Relaxed point defects in Cu2InAlTe4 (I-4)

Each is one defect in a periodic cell, named by the atoms that it adds and removes. Nearby atoms may have rearranged, and its site needn't be the most stable one. Unless it was free, the lattice is the bulk crystal's, which may come from another functional.

V in place of one Cu atom (Al16Cu31In16Te64V, charge -1, atomic moments summing to 3.5 μB), relaxed in r2SCAN+rVV10:
128
Lattice="0 -12.2127 -12.1818 -12.2127 0 -12.1818 12.2127 0 -12.1818" pbc="T T T"
Te -1.621 -10.552 -32.032
Cu 3.053 -9.163 -30.455
Te -4.455 -10.604 -28.864
Te 1.653 -10.609 -28.867
Te -1.656 -7.701 -28.866
Cu -3.054 -12.211 -27.412
Al -0.001 -9.153 -27.416
Te -7.55 -10.809 -25.955
Te -1.442 -10.814 -25.952
Te 4.669 -10.817 -25.955
Te -4.662 -7.495 -25.955
Te 1.438 -7.49 -25.953
Te -1.448 -4.699 -25.952
Cu 6.114 -12.21 -24.361
In -3.057 -9.156 -24.373
In 3.056 -9.155 -24.387
Cu -0.009 -6.097 -24.363
Cu 6.108 -6.108 -24.357
In -9.147 -9.15 -24.333
In -3.068 -3.061 -24.339
Te -4.717 -10.758 -22.779
Te 1.403 -10.757 -22.78
Te 7.527 -10.763 -22.786
Te -1.405 -7.553 -22.776
Te 4.713 -7.563 -22.779
Te -7.475 -7.525 -22.756
Te -4.739 -4.683 -22.758
Te 1.405 -4.655 -22.783
Te -10.811 -10.701 -22.697
Te -1.411 -1.526 -22.683
Al -9.157 -12.21 -21.327
Al -3.061 -12.211 -21.326
Al 3.058 -12.21 -21.324
Cu -6.102 -9.155 -21.311
Cu 0 -9.156 -21.324
Cu 6.121 -9.169 -21.332
Cu 12.186 -9.117 -21.276
Al -9.145 -6.097 -21.317
Al -3.068 -6.11 -21.318
Al 3.052 -6.105 -21.336
Cu -6.109 -3.055 -21.309
Cu 0.036 -3.107 -21.267
Te -7.715 -10.552 -19.861
Te -1.613 -10.553 -19.867
Te 4.503 -10.552 -19.865
Te -10.593 -7.752 -19.856
Te 1.616 -7.762 -19.868
Te 7.72 -7.767 -19.867
Te -1.618 -4.463 -19.85
Te 4.494 -4.447 -19.867
Te -4.5 -1.659 -19.854
Te 1.624 -1.663 -19.851
Te -4.492 -7.773 -19.848
Te -7.722 -4.435 -19.845
In -6.115 -12.208 -18.289
Cu -3.047 -9.161 -18.27
Cu 3.058 -9.157 -18.278
Cu 9.157 -9.154 -18.264
In -6.106 -6.105 -18.285
In -0.001 -6.114 -18.282
In 6.107 -6.108 -18.291
Cu 3.059 -3.06 -18.263
Cu -3.05 -3.049 -18.271
In 0.003 0 -18.291
Te -4.466 -10.604 -16.7
Te 1.649 -10.6 -16.697
Te -7.769 -7.709 -16.698
Te -1.654 -7.705 -16.693
Te 4.453 -7.707 -16.687
Te -10.564 -4.507 -16.695
Te -4.445 -4.499 -16.696
Te 1.656 -4.51 -16.684
Te 7.756 -4.503 -16.688
Te -7.755 -1.606 -16.693
Te -1.651 -1.6 -16.684
Te 4.454 -1.604 -16.683
Cu 3.09 -12.181 -15.275
Cu 9.11 -0.027 -15.282
Al 6.103 -9.16 -15.225
Al -6.111 -9.148 -15.24
Al -0.005 -9.149 -15.232
Cu -9.163 -6.109 -15.244
Cu -3.052 -6.102 -15.241
Cu 3.049 -6.117 -15.225
Cu 9.161 -6.096 -15.227
Al -6.105 -3.062 -15.24
Al 0.001 -3.057 -15.232
Al 6.107 -3.051 -15.225
Cu 3.054 0 -15.229
Te -1.508 -10.808 -13.854
Te -10.712 -1.408 -13.852
Te -4.692 -7.472 -13.803
Te 1.445 -7.514 -13.768
Te -7.518 -4.745 -13.804
Te -1.438 -4.721 -13.771
Te 4.661 -4.716 -13.773
Te -4.669 -1.394 -13.774
Te 1.442 -1.396 -13.768
Te 7.546 -1.4 -13.773
In -3.062 -9.142 -12.235
Cu 0.01 -6.113 -12.179
Cu 6.106 -6.105 -12.191
In -9.148 -3.073 -12.24
In -3.055 -3.057 -12.205
In 3.059 -3.053 -12.189
Cu -6.116 0 -12.183
Cu 0 0.001 -12.179
V 12.2 -0.009 -12.18
Te -1.403 -7.557 -10.6
Te 1.404 -4.655 -10.592
Te -4.712 -4.649 -10.598
Te -7.526 -1.45 -10.609
Te -1.406 -1.452 -10.598
Te 4.715 -1.45 -10.593
Al -3.051 -6.108 -9.154
Cu -6.121 -3.045 -9.154
Cu -0.003 -3.055 -9.142
Al 9.156 -0.004 -9.14
Te -1.616 -4.451 -7.686
Te -4.505 -1.659 -7.688
Te 1.61 -1.656 -7.686
In 0.004 -6.103 -6.106
Cu -3.061 -3.056 -6.1
Cu 3.045 -3.048 -6.086
In -0.003 0.001 -6.104
In 6.11 -0.004 -6.1
Te -1.657 -1.611 -4.517
Al -0.001 -3.062 -3.054
